Relaxed crystal structures

Pt3Sb4Se2 (P31m), relaxed in r2SCAN+rVV10:
{"group": "P31m", "cell": {"a": 6.767, "c": 5.086}, "sites": [["Pt", "3c", 0.3386, 0, 0], ["Sb", "1a", 0, 0, 0.2813], ["Sb", "3c", 0.679, 0, 0.726], ["Se", "2b", "1/3", "2/3", 0.2545]]}

Pt3Sb4Te2 (P31m), relaxed in r2SCAN+rVV10:
{"group": "P31m", "cell": {"a": 6.936, "c": 5.194}, "sites": [["Pt", "3c", 0.3344, 0, 0], ["Sb", "1a", 0, 0, 0.2725], ["Sb", "3c", 0.677, 0, 0.7395], ["Te", "2b", "1/3", "2/3", 0.2652]]}

Pt3Bi4S2 (P31m), relaxed in r2SCAN+rVV10:
{"group": "P31m", "cell": {"a": 6.773, "c": 5.372}, "sites": [["Pt", "3c", 0.3493, 0, 0], ["Bi", "1a", 0, 0, 0.2513], ["Bi", "3c", 0.681, 0, 0.7084], ["S", "2b", "1/3", "2/3", 0.2099]]}

Pt3Bi4Se2 (P31m), relaxed in r2SCAN+rVV10:
{"group": "P31m", "cell": {"a": 6.892, "c": 5.366}, "sites": [["Pt", "3c", 0.3432, 0, 0], ["Bi", "1a", 0, 0, 0.2587], ["Bi", "3c", 0.6786, 0, 0.7184], ["Se", "2b", "1/3", "2/3", 0.229]]}
